Relaxed structures from a DFT study of Al(CH3CH(CH2)CH3)(acac) adsorbed on Al/Sc-terminated Al3Sc(111)

They can include metastable forms and reference structures, such as a clean host or a free molecule. Learned potentials proposed many of the starting structures, and made any amorphous part.

A slab (Al85C9H16O2Sc28), relaxed in rev-vdW-DF2 with the first 56 atoms held:
140
Lattice="15.3199 0 0 -7.66 13.2674 0 0 0 25" pbc="T T F"
Sc 0 0 6
Al 7.66 0 6
Al 2.736 0.948 6
Al 10.396 0.948 6
Sc 5.471 1.895 6
Al 13.131 1.895 6
Al 0.547 2.843 6
Al 8.207 2.843 6
Al 3.283 3.791 6
Sc 10.943 3.791 6
Al -1.641 4.738 6
Al 6.019 4.738 6
Sc 1.094 5.686 6
Al 8.754 5.686 6
Al -3.83 6.634 6
Al 3.83 6.634 6
Al -1.094 7.581 6
Sc 6.566 7.581 6
Al 1.641 8.529 6
Al 9.301 8.529 6
Sc -3.283 9.477 6
Al 4.377 9.477 6
Al -0.547 10.424 6
Al 7.113 10.424 6
Al -5.471 11.372 6
Sc 2.189 11.372 6
Al -2.736 12.32 6
Al 4.924 12.32 6
Al 6.019 0.316 8.364
Al 13.678 0.316 8.364
Al 1.094 1.264 8.364
Sc 8.754 1.264 8.364
Al 3.83 2.211 8.364
Al 11.49 2.211 8.364
Sc -1.094 3.159 8.364
Al 6.566 3.159 8.364
Al 1.641 4.107 8.364
Al 9.301 4.107 8.364
Sc 4.377 5.054 8.364
Al 12.037 5.054 8.364
Al -0.547 6.002 8.364
Al 7.113 6.002 8.364
Al 2.189 6.95 8.364
Sc 9.848 6.95 8.364
Al -2.736 7.897 8.364
Al 4.924 7.897 8.364
Sc 0 8.845 8.364
Al 7.66 8.845 8.364
Al -4.924 9.793 8.364
Al 2.736 9.793 8.364
Al -2.189 10.74 8.364
Sc 5.471 10.74 8.364
Al 0.547 11.688 8.364
Al 8.207 11.688 8.364
Sc -4.377 12.636 8.364
Al 3.283 12.636 8.364
Sc 12.051 0.624 10.696
Al 7.132 1.569 10.746
Sc 2.193 2.529 10.728
Sc -2.164 6.326 10.691
Al 8.214 7.284 10.725
Sc 3.285 8.211 10.727
Sc 8.748 10.11 10.724
Sc -1.089 12.021 10.735
Al 1.639 12.962 10.746
Al 4.345 0.603 10.765
Al -0.551 1.614 10.77
Al 9.841 2.508 10.819
Al 4.92 3.5 10.762
Al 12.577 3.478 10.798
Al -0.022 4.389 10.785
Sc 7.683 4.418 10.798
Al 2.775 5.365 10.783
Al 10.394 5.405 10.85
Al 5.454 6.294 10.766
Al 0.546 7.299 10.779
Al -4.384 8.215 10.778
Al -1.611 9.176 10.784
Al 5.997 9.199 10.756
Al 1.071 10.085 10.774
Al 3.863 11.041 10.774
Al -3.835 11.076 10.787
Al 6.545 11.98 10.779
Al -5.986 12.948 10.781
Sc 5.445 1.884 13.035
Sc 6.536 7.615 13.033
Sc -0.001 0.005 13.065
Al 10.387 0.839 13.068
Sc 1.099 5.683 13.072
Al -3.678 6.671 13.09
Sc -3.279 9.496 13.142
Sc 2.183 11.35 13.056
Al 13.182 1.909 13.152
Al -1.61 4.705 13.201
Al 5.96 4.752 13.205
Al 8.67 5.808 13.209
Al -1.044 7.614 13.214
Al 9.275 8.506 13.186
Al -5.479 11.402 13.241
Al 7.667 0.026 13.255
Al 2.731 0.931 13.269
Al 8.157 2.737 13.293
Al 0.532 2.847 13.266
Al 3.29 3.808 13.268
Sc 10.857 3.767 13.27
Al 3.828 6.619 13.273
Al 1.63 8.529 13.268
Al 4.388 9.503 13.268
Al -0.538 10.419 13.257
Al 7.088 10.444 13.27
Al -2.763 12.331 13.253
Al 4.923 12.305 13.27
O 9.519 4.992 14.741
C 9.135 3.589 15.098
Al 10.872 6.062 15.532
H -2.91 8.868 15.488
H 10.244 1.784 15.646
C 10.355 2.87 15.573
H 7.138 4.155 15.797
H -4.322 9.945 15.882
C 11.48 3.404 16.177
C 8.033 3.621 16.152
H 13.537 2.817 16.34
C -3.455 9.407 16.3
H 7.738 2.594 16.413
O 11.699 4.699 16.351
H 12.379 1.46 16.522
H 9.49 8.01 16.467
C 12.554 2.521 16.74
H -2.751 10.151 16.702
C 10.346 7.431 16.86
H 8.407 4.116 17.067
H -2.154 7.084 17.072
C -3.88 8.39 17.366
H 9.954 6.849 17.718
H 12.592 2.667 17.832
C -2.656 7.633 17.889
H -4.298 8.977 18.207
H -1.916 8.321 18.326
H -2.937 6.896 18.656

A slab (Al85C9H16O2Sc28), relaxed in rev-vdW-DF2 with the first 56 atoms held:
140
Lattice="15.3199 0 0 -7.66 13.2674 0 0 0 25" pbc="T T F"
Sc 0 0 6
Al 7.66 0 6
Al 2.736 0.948 6
Al 10.396 0.948 6
Sc 5.471 1.895 6
Al 13.131 1.895 6
Al 0.547 2.843 6
Al 8.207 2.843 6
Al 3.283 3.791 6
Sc 10.943 3.791 6
Al -1.641 4.738 6
Al 6.019 4.738 6
Sc 1.094 5.686 6
Al 8.754 5.686 6
Al -3.83 6.634 6
Al 3.83 6.634 6
Al -1.094 7.581 6
Sc 6.566 7.581 6
Al 1.641 8.529 6
Al 9.301 8.529 6
Sc -3.283 9.477 6
Al 4.377 9.477 6
Al -0.547 10.424 6
Al 7.113 10.424 6
Al -5.471 11.372 6
Sc 2.189 11.372 6
Al -2.736 12.32 6
Al 4.924 12.32 6
Al 6.019 0.316 8.364
Al 13.678 0.316 8.364
Al 1.094 1.264 8.364
Sc 8.754 1.264 8.364
Al 3.83 2.211 8.364
Al 11.49 2.211 8.364
Sc -1.094 3.159 8.364
Al 6.566 3.159 8.364
Al 1.641 4.107 8.364
Al 9.301 4.107 8.364
Sc 4.377 5.054 8.364
Al 12.037 5.054 8.364
Al -0.547 6.002 8.364
Al 7.113 6.002 8.364
Al 2.189 6.95 8.364
Sc 9.848 6.95 8.364
Al -2.736 7.897 8.364
Al 4.924 7.897 8.364
Sc 0 8.845 8.364
Al 7.66 8.845 8.364
Al -4.924 9.793 8.364
Al 2.736 9.793 8.364
Al -2.189 10.74 8.364
Sc 5.471 10.74 8.364
Al 0.547 11.688 8.364
Al 8.207 11.688 8.364
Sc -4.377 12.636 8.364
Al 3.283 12.636 8.364
Sc 12.02 0.643 10.695
Sc 2.191 2.549 10.696
Sc 7.665 4.428 10.73
Sc -2.186 6.32 10.726
Sc 3.292 8.22 10.738
Al 6 9.173 10.746
Al -3.816 11.065 10.723
Sc -1.094 11.998 10.726
Al 4.376 0.614 10.774
Al -0.549 1.569 10.812
Al 7.142 1.576 10.789
Al 9.818 2.507 10.781
Al 4.931 3.5 10.772
Al 12.621 3.477 10.773
Al -0.023 4.412 10.761
Al 2.773 5.374 10.776
Al 10.386 5.408 10.777
Al 5.445 6.281 10.762
Al 0.545 7.291 10.769
Al 8.237 7.259 10.758
Al -4.394 8.19 10.755
Al -1.59 9.145 10.757
Al 1.082 10.087 10.771
Sc 8.744 10.116 10.787
Al 3.851 11.055 10.764
Al 1.622 12.982 10.774
Al 6.554 12.005 10.865
Al -6.004 12.95 10.867
Sc 6.554 7.545 13.027
Sc -3.248 9.453 13.024
Al 2.792 1.056 13.067
Sc 5.496 1.91 13.105
Al 13.105 1.973 13.138
Al 0.495 2.937 13.137
Sc 10.931 3.802 13.06
Sc 1.092 5.703 13.062
Sc 2.169 11.372 13.057
Al 4.831 12.315 13.113
Al 3.301 3.836 13.222
Al 9.328 8.456 13.168
Al 4.392 9.489 13.247
Al -5.349 11.309 13.186
Al -2.747 12.298 13.214
Al 7.668 0.013 13.269
Al 10.372 0.955 13.27
Al 8.216 2.83 13.274
Al -1.648 4.738 13.27
Al 5.998 4.744 13.268
Al 8.767 5.699 13.272
Al 3.833 6.618 13.271
Al 11.481 6.632 13.268
Al -1.074 7.599 13.265
Al 1.628 8.538 13.268
Al 7.015 10.34 13.292
Al -0.533 10.398 13.254
Sc 15.3 0.018 13.398
O -6.306 11.913 14.736
C 7.757 11.209 15.132
Al 2.095 0.254 15.425
O 0.395 0.934 15.534
H 4.756 1.846 15.582
C 6.781 12.191 15.67
H 8.798 9.397 15.755
C 14.597 0.26 15.922
H 5.826 11.748 15.968
H 13.414 2.048 16.065
C 8.091 10.138 16.162
H 5.749 0.702 16.541
H 2.652 2.883 16.535
H 7.175 9.604 16.457
C 13.571 1.103 16.609
C 5.118 1.601 16.604
H 12.611 0.579 16.704
H 5.74 2.445 16.939
C 3.093 0.145 17.123
H 8.536 10.595 17.065
H -3.91 12.525 17.081
C 3.908 1.391 17.52
C 3.032 2.646 17.547
H 13.938 1.364 17.616
H 3.595 3.525 17.896
H -5.321 13.199 17.906
H 2.159 2.515 18.206
H 4.303 1.235 18.543

A slab (Al85C9H16O2Sc28), relaxed in rev-vdW-DF2 with the first 56 atoms held:
140
Lattice="15.3199 0 0 -7.66 13.2674 0 0 0 25" pbc="T T F"
Sc 0 0 6
Al 7.66 0 6
Al 2.736 0.948 6
Al 10.396 0.948 6
Sc 5.471 1.895 6
Al 13.131 1.895 6
Al 0.547 2.843 6
Al 8.207 2.843 6
Al 3.283 3.791 6
Sc 10.943 3.791 6
Al -1.641 4.738 6
Al 6.019 4.738 6
Sc 1.094 5.686 6
Al 8.754 5.686 6
Al -3.83 6.634 6
Al 3.83 6.634 6
Al -1.094 7.581 6
Sc 6.566 7.581 6
Al 1.641 8.529 6
Al 9.301 8.529 6
Sc -3.283 9.477 6
Al 4.377 9.477 6
Al -0.547 10.424 6
Al 7.113 10.424 6
Al -5.471 11.372 6
Sc 2.189 11.372 6
Al -2.736 12.32 6
Al 4.924 12.32 6
Al 6.019 0.316 8.364
Al 13.678 0.316 8.364
Al 1.094 1.264 8.364
Sc 8.754 1.264 8.364
Al 3.83 2.211 8.364
Al 11.49 2.211 8.364
Sc -1.094 3.159 8.364
Al 6.566 3.159 8.364
Al 1.641 4.107 8.364
Al 9.301 4.107 8.364
Sc 4.377 5.054 8.364
Al 12.037 5.054 8.364
Al -0.547 6.002 8.364
Al 7.113 6.002 8.364
Al 2.189 6.95 8.364
Sc 9.848 6.95 8.364
Al -2.736 7.897 8.364
Al 4.924 7.897 8.364
Sc 0 8.845 8.364
Al 7.66 8.845 8.364
Al -4.924 9.793 8.364
Al 2.736 9.793 8.364
Al -2.189 10.74 8.364
Sc 5.471 10.74 8.364
Al 0.547 11.688 8.364
Al 8.207 11.688 8.364
Sc -4.377 12.636 8.364
Al 3.283 12.636 8.364
Sc 2.197 2.537 10.715
Al 9.835 2.53 10.741
Al 12.602 3.478 10.749
Sc 7.664 4.421 10.723
Sc -2.182 6.32 10.731
Sc 3.285 8.207 10.706
Sc 8.759 10.103 10.72
Sc -1.11 12.002 10.705
Al 4.35 0.611 10.779
Sc 12.02 0.616 10.8
Al -0.545 1.603 10.782
Al 7.138 1.573 10.776
Al 4.918 3.509 10.77
Al -0.019 4.399 10.783
Al 2.774 5.368 10.777
Al 10.389 5.401 10.775
Al 5.46 6.295 10.776
Al 0.54 7.306 10.778
Al 8.244 7.258 10.779
Al -4.393 8.187 10.779
Al -1.604 9.155 10.784
Al 6.008 9.194 10.785
Al 1.082 10.107 10.797
Al 3.836 11.039 10.787
Al -3.841 11.082 10.774
Al 6.581 11.995 10.757
Al -5.989 12.956 10.776
Al 1.621 12.962 10.791
Sc 0.042 0.019 13.128
Sc 5.457 1.91 13.058
Al 13.241 1.971 13.104
Sc 10.95 3.769 13.065
Sc 1.105 5.703 13.063
Sc 6.581 7.571 13.068
Sc -3.273 9.471 13.067
Al 7.592 0.024 13.183
Al 2.765 0.941 13.233
Al 8.204 2.823 13.214
Al 1.618 8.531 13.232
Al 4.388 9.453 13.184
Al -0.554 10.412 13.235
Al 7.129 10.416 13.213
Al -5.417 11.377 13.215
Sc 2.184 11.425 13.176
Al 10.312 0.929 13.257
Al 0.595 2.888 13.266
Al 3.304 3.828 13.258
Al -1.627 4.731 13.257
Al 6.007 4.747 13.26
Al 8.777 5.691 13.266
Al 3.842 6.627 13.254
Al 11.482 6.623 13.273
Al -1.07 7.604 13.26
Al 9.321 8.503 13.265
Al 5.022 12.176 13.251
Al -2.754 12.327 13.265
O 4.543 12.626 15.062
C 3.121 12.94 15.092
H 2.445 10.805 15.267
Al 13.542 0.597 15.383
H -6.91 12.973 15.384
C 10.479 0.995 15.709
H 9.411 1.209 15.808
C 2.391 11.803 15.784
H 1.335 12.05 15.961
H 6.906 11.006 16.085
C 7.553 13.067 16.097
C 11.335 1.89 16.317
O 12.653 1.732 16.418
H 11.306 4.029 16.384
H -5.938 10.988 16.363
H 0.268 0.555 16.817
H 9.739 3.271 16.815
H 2.878 11.595 16.752
C 7.368 11.71 16.806
C 10.829 3.175 16.899
C 8.714 11.117 17.231
H 8.587 10.131 17.706
H 5.43 12.21 17.703
H 11.124 3.249 17.957
H -6.099 11.781 17.95
C 6.423 11.838 18.003
H 6.279 10.867 18.5
H 6.832 12.542 18.747

A slab (Al85C9H16O2Sc28), relaxed in rev-vdW-DF2 with the first 56 atoms held:
140
Lattice="15.3199 0 0 -7.66 13.2674 0 0 0 25" pbc="T T F"
Sc 0 0 6
Al 7.66 0 6
Al 2.736 0.948 6
Al 10.396 0.948 6
Sc 5.471 1.895 6
Al 13.131 1.895 6
Al 0.547 2.843 6
Al 8.207 2.843 6
Al 3.283 3.791 6
Sc 10.943 3.791 6
Al -1.641 4.738 6
Al 6.019 4.738 6
Sc 1.094 5.686 6
Al 8.754 5.686 6
Al -3.83 6.634 6
Al 3.83 6.634 6
Al -1.094 7.581 6
Sc 6.566 7.581 6
Al 1.641 8.529 6
Al 9.301 8.529 6
Sc -3.283 9.477 6
Al 4.377 9.477 6
Al -0.547 10.424 6
Al 7.113 10.424 6
Al -5.471 11.372 6
Sc 2.189 11.372 6
Al -2.736 12.32 6
Al 4.924 12.32 6
Al 6.019 0.316 8.364
Al 13.678 0.316 8.364
Al 1.094 1.264 8.364
Sc 8.754 1.264 8.364
Al 3.83 2.211 8.364
Al 11.49 2.211 8.364
Sc -1.094 3.159 8.364
Al 6.566 3.159 8.364
Al 1.641 4.107 8.364
Al 9.301 4.107 8.364
Sc 4.377 5.054 8.364
Al 12.037 5.054 8.364
Al -0.547 6.002 8.364
Al 7.113 6.002 8.364
Al 2.189 6.95 8.364
Sc 9.848 6.95 8.364
Al -2.736 7.897 8.364
Al 4.924 7.897 8.364
Sc 0 8.845 8.364
Al 7.66 8.845 8.364
Al -4.924 9.793 8.364
Al 2.736 9.793 8.364
Al -2.189 10.74 8.364
Sc 5.471 10.74 8.364
Al 0.547 11.688 8.364
Al 8.207 11.688 8.364
Sc -4.377 12.636 8.364
Al 3.283 12.636 8.364
Sc 12.04 0.637 10.729
Sc 2.186 2.51 10.696
Al 4.927 3.483 10.747
Sc 7.656 4.431 10.742
Sc -2.208 6.309 10.691
Al 5.471 6.299 10.749
Al 1.086 10.123 10.723
Sc 8.749 10.115 10.73
Sc -1.085 12.008 10.726
Al 4.362 0.597 10.777
Al -0.56 1.613 10.776
Al 7.153 1.582 10.772
Al 9.834 2.517 10.777
Al 12.63 3.467 10.784
Al 0.011 4.431 10.803
Al 2.76 5.36 10.819
Al 10.382 5.397 10.776
Al 0.533 7.293 10.849
Al 8.254 7.265 10.769
Al -4.403 8.205 10.774
Sc 3.274 8.195 10.802
Al -1.622 9.162 10.769
Al 6.007 9.187 10.764
Al -3.836 11.079 10.78
Al 3.866 11.054 10.764
Al 6.543 11.982 10.786
Al -5.98 12.94 10.787
Al 1.639 13.002 10.754
Sc 6.597 7.593 13.037
Sc 2.202 11.421 13.029
Sc 0.007 0.005 13.069
Sc 5.499 1.881 13.056
Al 3.364 3.709 13.07
Sc 10.949 3.795 13.072
Al -1.232 7.517 13.095
Sc -3.291 9.491 13.092
Al 0.512 2.825 13.158
Al -1.632 4.698 13.214
Al 11.444 6.64 13.219
Al 1.645 8.682 13.21
Al 4.423 9.534 13.207
Al -0.504 10.419 13.182
Al 7.685 0.033 13.252
Al 2.752 0.932 13.275
Al 10.384 0.972 13.265
Al 13.151 1.918 13.268
Al 8.223 2.836 13.271
Al 6.006 4.756 13.259
Sc 1.185 5.725 13.27
Al 8.773 5.708 13.276
Al 3.937 6.578 13.289
Al 9.311 8.521 13.27
Al 7.1 10.44 13.275
Al -5.456 11.393 13.279
Al -2.739 12.327 13.259
Al 4.939 12.321 13.271
O 1.484 7.523 14.748
C 2.644 6.642 15.099
H -2.568 9.443 15.425
Al -0.243 7.53 15.533
H 2.85 4.528 15.635
C 2.11 5.332 15.583
H 3.886 8.308 15.795
C 3.504 7.338 16.149
C 0.908 5.088 16.223
H -0.384 3.386 16.386
O -0.03 6.001 16.433
H 4.366 6.703 16.404
H -3.009 7.223 16.506
C -2.373 9.322 16.526
H -0.278 9.908 16.463
H 1.357 2.993 16.552
C -0.878 9.006 16.686
C 0.583 3.736 16.782
H -2.178 11.48 16.771
H -4.315 8.375 16.864
C -3.246 8.169 17.023
H -3.835 10.872 17.021
H 2.912 7.5 17.069
C -2.768 10.646 17.181
H -0.676 8.747 17.743
H 0.472 3.823 17.874
H -3.082 8.009 18.102
H -2.585 10.603 18.267
